Relaxed structures from a DFT study of H2S adsorbed on bare α-Al2O3(0001)

They can include metastable forms and reference structures, such as a clean host or a free molecule. Learned potentials proposed many of the starting structures, and made any amorphous part.

A slab (Al56H2O84S), relaxed in r2SCAN+rVV10 with the first 35 atoms held:
143
Lattice="12.5758 0 0 -6.2879 10.891 0 0 0 24" pbc="T T F"
Al 0.001 0 5
Al 8.085 1.556 5
Al 3.594 3.112 5
Al -0.897 4.668 5
Al 7.187 6.224 5
Al 2.696 7.78 5
Al -1.796 9.335 5
O 11.002 0.59 5.137
O 1.299 1.069 5.137
O 3.871 1.453 5.137
O 6.511 2.146 5.137
O 9.383 2.625 5.137
O -0.621 3.009 5.137
O 2.019 3.702 5.137
O 4.892 4.181 5.137
O 7.464 4.565 5.137
O -2.472 5.258 5.137
O 0.401 5.737 5.137
O 2.972 6.121 5.137
O 5.612 6.814 5.137
O -4.091 7.293 5.137
O -1.519 7.677 5.137
O 1.121 8.369 5.137
O 3.994 8.848 5.137
O 6.565 9.233 5.137
O -3.37 9.925 5.137
O -0.498 10.404 5.137
O 2.074 10.789 5.137
Al 5.391 1.038 6.002
Al 0.899 2.594 6.002
Al 8.984 4.149 6.002
Al 4.492 5.705 6.002
Al 0.001 7.261 6.002
Al -4.49 8.817 6.002
Al 3.594 10.373 6.002
Al 2.695 0.521 6.284
Al 10.782 2.074 6.284
Al 6.288 3.631 6.285
Al 1.798 5.185 6.284
Al -2.694 6.743 6.283
Al 5.391 8.298 6.283
Al 0.898 9.854 6.283
O 4.277 0.063 7.283
O 6.792 0.56 7.282
O 9.591 0.937 7.284
O -0.216 1.619 7.278
O 2.303 2.116 7.278
O 5.102 2.49 7.284
O 7.87 3.173 7.285
O 10.38 3.675 7.279
O 0.613 4.047 7.278
O 3.384 4.734 7.277
O 5.898 5.229 7.283
O 8.696 5.601 7.284
O -1.117 6.283 7.285
O 1.402 6.786 7.282
O 4.206 7.159 7.282
O 6.973 7.84 7.281
O -3.087 8.339 7.283
O -0.288 8.712 7.283
O 2.48 9.398 7.283
O 4.995 9.896 7.279
O -4.776 10.264 7.276
Al 0.007 0.002 8.169
Al 8.08 1.555 8.179
Al 3.59 3.116 8.177
Al -0.895 4.66 8.171
Al 7.188 6.227 8.179
Al 2.697 7.778 8.177
Al -1.797 9.337 8.179
Al 5.385 1.04 8.584
Al 0.902 2.591 8.607
Al 8.982 4.151 8.573
Al 4.494 5.704 8.582
Al 0 7.26 8.578
Al -4.489 8.819 8.583
Al 3.596 10.373 8.578
O 8.379 0.108 9.483
O 11.173 0.474 9.47
O 1.119 0.957 9.454
O 3.88 1.66 9.485
O 6.685 2.031 9.479
O 9.206 2.548 9.499
O -0.628 3.227 9.455
O 2.21 3.596 9.457
O 4.71 4.092 9.482
O 7.482 4.768 9.487
O -2.313 5.132 9.503
O 0.213 5.647 9.474
O 2.986 6.327 9.479
O 5.787 6.7 9.48
O 8.302 7.201 9.479
O -1.504 7.88 9.485
O 1.29 8.254 9.482
O 3.808 8.758 9.479
O 6.579 9.435 9.477
O -3.197 9.811 9.483
O -0.683 10.313 9.479
Al 2.682 0.535 10.484
Al 10.807 2.069 10.464
Al 6.28 3.629 10.479
Al 1.798 5.169 10.471
Al -2.692 6.745 10.484
Al 5.394 8.303 10.475
Al 0.898 9.857 10.477
Al 0.012 0.011 10.745
Al -0.876 4.657 10.749
Al 8.089 1.556 10.765
Al 3.572 3.108 10.764
Al 7.187 6.228 10.762
Al 2.696 7.776 10.759
Al -1.801 9.344 10.76
O 6.965 0.45 11.625
O 9.617 1.146 11.626
O -0.376 1.539 11.576
O 2.446 2.014 11.628
O 5.104 2.699 11.624
O 7.683 3.08 11.621
O 0.639 4.227 11.584
Al 8.987 4.152 11.649
O 3.193 4.636 11.631
O 6.069 5.117 11.623
O 8.708 5.815 11.623
O -1.289 6.181 11.625
O 1.576 6.665 11.622
O 4.218 7.367 11.622
O 6.788 7.751 11.625
O -2.913 8.229 11.628
O -0.278 8.926 11.622
O 2.296 9.304 11.62
O 5.177 9.791 11.616
O -4.768 10.479 11.629
O -2.201 10.866 11.627
O -1.995 3.559 11.671
Al 4.493 5.706 11.74
Al 0.002 7.265 11.711
Al -4.489 8.82 11.75
Al 3.598 10.373 11.729
Al 5.388 1.041 11.752
Al 0.895 2.595 12.039
H -1.096 3.148 13.459
S -0.051 2.791 14.274
H 0.313 4.069 14.483

A slab (Al56H2O84S), relaxed in r2SCAN+rVV10 with the first 35 atoms held:
143
Lattice="12.5758 0 0 -6.2879 10.891 0 0 0 24" pbc="T T F"
Al 0.001 0 5
Al 8.085 1.556 5
Al 3.594 3.112 5
Al -0.897 4.668 5
Al 7.187 6.224 5
Al 2.696 7.78 5
Al -1.796 9.335 5
O 11.002 0.59 5.137
O 1.299 1.069 5.137
O 3.871 1.453 5.137
O 6.511 2.146 5.137
O 9.383 2.625 5.137
O -0.621 3.009 5.137
O 2.019 3.702 5.137
O 4.892 4.181 5.137
O 7.464 4.565 5.137
O -2.472 5.258 5.137
O 0.401 5.737 5.137
O 2.972 6.121 5.137
O 5.612 6.814 5.137
O -4.091 7.293 5.137
O -1.519 7.677 5.137
O 1.121 8.369 5.137
O 3.994 8.848 5.137
O 6.565 9.233 5.137
O -3.37 9.925 5.137
O -0.498 10.404 5.137
O 2.074 10.789 5.137
Al 5.391 1.038 6.002
Al 0.899 2.594 6.002
Al 8.984 4.149 6.002
Al 4.492 5.705 6.002
Al 0.001 7.261 6.002
Al -4.49 8.817 6.002
Al 3.594 10.373 6.002
Al 2.697 0.518 6.285
Al 10.78 2.074 6.283
Al 6.289 3.631 6.284
Al 1.797 5.189 6.284
Al -2.693 6.744 6.284
Al 5.39 8.299 6.283
Al 0.898 9.852 6.284
O 4.277 0.062 7.284
O 6.792 0.561 7.283
O 9.594 0.936 7.283
O -0.215 1.618 7.284
O 2.301 2.118 7.285
O 5.104 2.49 7.282
O 7.872 3.173 7.283
O 10.389 3.671 7.285
O 0.611 4.04 7.279
O 3.378 4.726 7.284
O 5.894 5.228 7.283
O 8.695 5.601 7.281
O -1.115 6.286 7.279
O 1.403 6.783 7.278
O 4.204 7.157 7.279
O 6.97 7.842 7.282
O -3.094 8.343 7.277
O -0.287 8.715 7.278
O 2.484 9.402 7.276
O 4.996 9.898 7.281
O -4.781 10.272 7.283
Al 12.573 -0.001 8.179
Al 8.085 1.555 8.179
Al 3.598 3.109 8.179
Al -0.892 4.674 8.172
Al 7.188 6.226 8.178
Al 2.692 7.784 8.17
Al -1.797 9.33 8.178
Al 5.391 1.032 8.585
Al 0.899 2.592 8.573
Al 8.985 4.149 8.578
Al 4.492 5.707 8.578
Al 0.001 7.265 8.607
Al -4.49 8.819 8.582
Al 3.592 10.373 8.583
O 8.374 0.105 9.483
O 11.173 0.477 9.48
O 1.114 0.984 9.487
O 3.883 1.662 9.479
O 6.682 2.031 9.48
O 9.2 2.537 9.485
O -0.592 3.211 9.503
O 2.175 3.587 9.499
O 4.702 4.09 9.483
O 7.479 4.769 9.482
O -2.301 5.141 9.474
O 0.216 5.622 9.456
O 2.987 6.327 9.47
O 5.784 6.698 9.479
O 8.3 7.202 9.48
O -1.522 7.895 9.458
O 1.309 8.269 9.454
O 3.812 8.759 9.477
O 6.577 9.441 9.48
O -3.202 9.812 9.483
O -0.681 10.309 9.485
Al 2.702 0.512 10.48
Al 10.778 2.075 10.484
Al 6.288 3.628 10.478
Al 1.789 5.212 10.465
Al -2.679 6.752 10.471
Al 5.385 8.299 10.476
Al 0.892 9.834 10.484
Al -0.898 4.692 10.75
Al 2.681 7.784 10.745
Al 8.08 1.548 10.76
Al 3.592 3.115 10.765
Al 7.19 6.226 10.759
Al -1.781 9.318 10.764
Al 6.285 10.889 10.762
O 6.963 0.44 11.627
O 9.602 1.142 11.628
O -0.405 1.522 11.624
O 2.476 2.002 11.622
O 5.112 2.695 11.625
O 7.682 3.076 11.622
O -2.011 3.572 11.625
O 3.184 4.644 11.626
O 6.067 5.116 11.62
O 8.712 5.812 11.622
O -1.284 6.219 11.584
O 1.552 6.684 11.577
O 4.205 7.367 11.617
O 6.784 7.749 11.622
O -2.915 8.226 11.631
O -0.271 8.891 11.628
O 2.294 9.301 11.629
O 5.166 9.782 11.625
O -4.769 10.477 11.624
O -2.193 10.85 11.624
Al 0.896 2.595 11.651
Al 8.98 4.148 11.711
O 0.612 4.272 11.671
Al 4.49 5.709 11.73
Al -4.491 8.818 11.74
Al 5.389 1.034 11.753
Al 3.591 10.373 11.75
Al 0.002 7.257 12.039
H 0.51 5.259 13.465
S 0.302 6.347 14.276
H -0.989 6.03 14.487

A slab (Al56H2O84S), relaxed in r2SCAN+rVV10 with the first 35 atoms held:
143
Lattice="12.5758 0 0 -6.2879 10.891 0 0 0 24" pbc="T T F"
Al 0.001 0 5
Al 8.085 1.556 5
Al 3.594 3.112 5
Al -0.897 4.668 5
Al 7.187 6.224 5
Al 2.696 7.78 5
Al -1.796 9.335 5
O 11.002 0.59 5.137
O 1.299 1.069 5.137
O 3.871 1.453 5.137
O 6.511 2.146 5.137
O 9.383 2.625 5.137
O -0.621 3.009 5.137
O 2.019 3.702 5.137
O 4.892 4.181 5.137
O 7.464 4.565 5.137
O -2.472 5.258 5.137
O 0.401 5.737 5.137
O 2.972 6.121 5.137
O 5.612 6.814 5.137
O -4.091 7.293 5.137
O -1.519 7.677 5.137
O 1.121 8.369 5.137
O 3.994 8.848 5.137
O 6.565 9.233 5.137
O -3.37 9.925 5.137
O -0.498 10.404 5.137
O 2.074 10.789 5.137
Al 5.391 1.038 6.002
Al 0.899 2.594 6.002
Al 8.984 4.149 6.002
Al 4.492 5.705 6.002
Al 0.001 7.261 6.002
Al -4.49 8.817 6.002
Al 3.594 10.373 6.002
Al 2.694 0.52 6.284
Al 10.782 2.074 6.285
Al 6.289 3.631 6.284
Al 1.796 5.186 6.284
Al -2.694 6.742 6.283
Al 5.392 8.3 6.285
Al 0.899 9.854 6.283
O 4.278 0.062 7.281
O 6.792 0.563 7.283
O 9.594 0.934 7.283
O -0.216 1.617 7.278
O 2.301 2.115 7.278
O 5.102 2.495 7.284
O 7.868 3.173 7.283
O 10.38 3.674 7.276
O 0.612 4.047 7.278
O 3.384 4.733 7.279
O 5.894 5.229 7.284
O 8.694 5.601 7.281
O -1.113 6.286 7.279
O 1.407 6.786 7.284
O 4.204 7.157 7.285
O 6.97 7.838 7.283
O -3.088 8.338 7.282
O -0.286 8.714 7.283
O 2.48 9.398 7.282
O 4.996 9.896 7.284
O -4.778 10.263 7.277
Al 0.006 0.002 8.177
Al 8.087 1.556 8.179
Al 3.586 3.114 8.171
Al -0.899 4.662 8.17
Al 7.19 6.221 8.179
Al 2.697 7.785 8.179
Al -1.797 9.335 8.177
Al 5.39 1.039 8.578
Al 0.896 2.592 8.607
Al 8.984 4.147 8.583
Al 4.494 5.706 8.573
Al 0 7.26 8.578
Al -4.492 8.816 8.582
Al 3.599 10.376 8.584
O 8.376 0.104 9.479
O 11.177 0.479 9.485
O 1.112 0.958 9.457
O 3.886 1.661 9.474
O 6.679 2.032 9.485
O 9.198 2.532 9.483
O -0.628 3.222 9.454
O 2.211 3.6 9.455
O 4.704 4.106 9.503
O 7.476 4.77 9.479
O -2.303 5.145 9.477
O 0.215 5.647 9.47
O 2.994 6.314 9.499
O 5.779 6.696 9.487
O 8.3 7.198 9.48
O -1.505 7.883 9.479
O 1.295 8.25 9.483
O 3.807 8.755 9.479
O 6.579 9.435 9.482
O -3.199 9.81 9.479
O -0.682 10.316 9.482
Al 2.681 0.527 10.471
Al 10.801 2.079 10.484
Al 6.29 3.628 10.484
Al 1.779 5.166 10.464
Al -2.691 6.737 10.476
Al 5.394 8.307 10.48
Al 0.902 9.855 10.478
Al 3.573 3.099 10.749
Al -0.894 4.653 10.745
Al 0.009 0.022 10.764
Al 8.096 1.556 10.76
Al 7.191 6.222 10.762
Al 2.694 7.777 10.765
Al -1.799 9.338 10.759
O 6.972 0.447 11.622
O 9.614 1.142 11.627
O -0.377 1.544 11.628
O 2.443 2.002 11.583
O 5.1 2.696 11.625
O 7.685 3.077 11.628
O -2.014 3.559 11.629
O 0.623 4.225 11.576
O 6.072 5.111 11.624
Al 4.492 5.701 11.648
O 8.71 5.806 11.625
O -1.294 6.181 11.617
O 1.574 6.659 11.626
O 4.216 7.366 11.621
O 6.787 7.746 11.623
O -2.914 8.224 11.622
O -0.276 8.92 11.62
O 2.298 9.303 11.625
O 5.176 9.79 11.624
O -4.766 10.477 11.631
O -2.201 10.863 11.622
Al 5.393 1.036 11.711
Al 8.986 4.147 11.75
O 3.182 4.618 11.671
Al -0.001 7.258 11.729
Al -4.491 8.816 11.74
Al 3.598 10.373 11.752
Al 0.902 2.597 12.04
H 2.379 4.047 13.458
S 1.547 3.32 14.273
H 2.472 2.364 14.48

A slab (Al56H2O84S), relaxed in r2SCAN+rVV10 with the first 35 atoms held:
143
Lattice="12.5758 0 0 -6.2879 10.891 0 0 0 24" pbc="T T F"
Al 0.001 0 5
Al 8.085 1.556 5
Al 3.594 3.112 5
Al -0.897 4.668 5
Al 7.187 6.224 5
Al 2.696 7.78 5
Al -1.796 9.335 5
O 11.002 0.59 5.137
O 1.299 1.069 5.137
O 3.871 1.453 5.137
O 6.511 2.146 5.137
O 9.383 2.625 5.137
O -0.621 3.009 5.137
O 2.019 3.702 5.137
O 4.892 4.181 5.137
O 7.464 4.565 5.137
O -2.472 5.258 5.137
O 0.401 5.737 5.137
O 2.972 6.121 5.137
O 5.612 6.814 5.137
O -4.091 7.293 5.137
O -1.519 7.677 5.137
O 1.121 8.369 5.137
O 3.994 8.848 5.137
O 6.565 9.233 5.137
O -3.37 9.925 5.137
O -0.498 10.404 5.137
O 2.074 10.789 5.137
Al 5.391 1.038 6.002
Al 0.899 2.594 6.002
Al 8.984 4.149 6.002
Al 4.492 5.705 6.002
Al 0.001 7.261 6.002
Al -4.49 8.817 6.002
Al 3.594 10.373 6.002
Al 2.698 0.521 6.284
Al 10.782 2.077 6.281
Al 6.287 3.632 6.283
Al 1.797 5.185 6.285
Al -2.693 6.743 6.283
Al 5.391 8.296 6.284
Al 0.897 9.852 6.284
O 4.28 0.059 7.282
O 6.796 0.556 7.285
O 9.593 0.932 7.287
O -0.217 1.614 7.279
O 2.3 2.111 7.282
O 5.105 2.488 7.28
O 7.866 3.177 7.278
O 10.38 3.673 7.276
O 0.61 4.043 7.277
O 3.385 4.734 7.274
O 5.895 5.233 7.279
O 8.693 5.604 7.281
O -1.115 6.284 7.279
O 1.401 6.782 7.279
O 4.204 7.165 7.287
O 6.972 7.845 7.281
O -3.089 8.34 7.283
O -0.287 8.711 7.281
O 2.484 9.397 7.286
O 4.996 9.9 7.286
O -4.774 10.268 7.28
Al 0.014 0.004 8.16
Al 8.076 1.562 8.173
Al 3.595 3.116 8.173
Al -0.899 4.665 8.171
Al 7.183 6.229 8.177
Al 2.688 7.773 8.179
Al -1.794 9.333 8.179
Al 5.386 1.035 8.588
Al 0.913 2.598 8.615
Al 8.976 4.165 8.575
Al 4.493 5.703 8.588
Al -0.002 7.251 8.587
Al -4.482 8.814 8.587
Al 3.596 10.371 8.565
O 2.221 3.602 9.441
O 8.395 0.094 9.504
O 11.179 0.489 9.492
O 1.09 0.967 9.49
O 3.881 1.655 9.473
O 6.692 2.024 9.478
O 9.185 2.533 9.454
O -0.627 3.206 9.45
O 4.717 4.086 9.474
O 7.472 4.772 9.477
O -2.301 5.135 9.478
O 0.214 5.629 9.468
O 2.985 6.332 9.477
O 5.788 6.705 9.478
O 8.303 7.195 9.479
O -1.511 7.879 9.476
O 1.295 8.249 9.471
O 3.814 8.781 9.506
O 6.576 9.438 9.473
O -3.2 9.815 9.487
O -0.68 10.305 9.481
Al 10.753 2.111 10.365
Al 2.69 0.543 10.498
Al 6.285 3.629 10.475
Al 1.792 5.153 10.475
Al -2.685 6.729 10.475
Al 5.399 8.291 10.483
Al 0.886 9.836 10.482
Al 3.579 3.104 10.75
Al -6.252 10.875 10.725
Al 8.087 1.553 10.766
Al -0.865 4.638 10.761
Al 7.191 6.22 10.759
Al 2.685 7.753 10.762
Al -1.803 9.333 10.76
O 6.969 0.444 11.628
O 9.659 1.14 11.595
O 2.446 2.014 11.589
O 5.114 2.692 11.613
O 7.7 3.079 11.621
O -2.011 3.528 11.602
O 0.643 4.201 11.579
O 3.199 4.63 11.623
O 6.069 5.115 11.625
O 8.711 5.802 11.625
O -1.292 6.166 11.621
O 1.566 6.65 11.621
O 4.218 7.36 11.622
O 6.792 7.749 11.624
O -2.911 8.216 11.628
O -0.285 8.902 11.623
O 2.275 9.278 11.622
O 5.184 9.814 11.619
Al 3.577 10.344 11.588
O -4.767 10.471 11.637
O -2.193 10.859 11.631
O -0.336 1.568 11.69
Al 5.392 1.036 11.786
Al 8.999 4.148 11.774
Al 4.493 5.699 11.79
Al -0.004 7.243 11.793
Al -4.481 8.812 11.783
Al 1.045 2.698 12.323
H 11.681 1.434 12.473
S 0.785 2.607 14.52
H 1.434 1.432 14.601
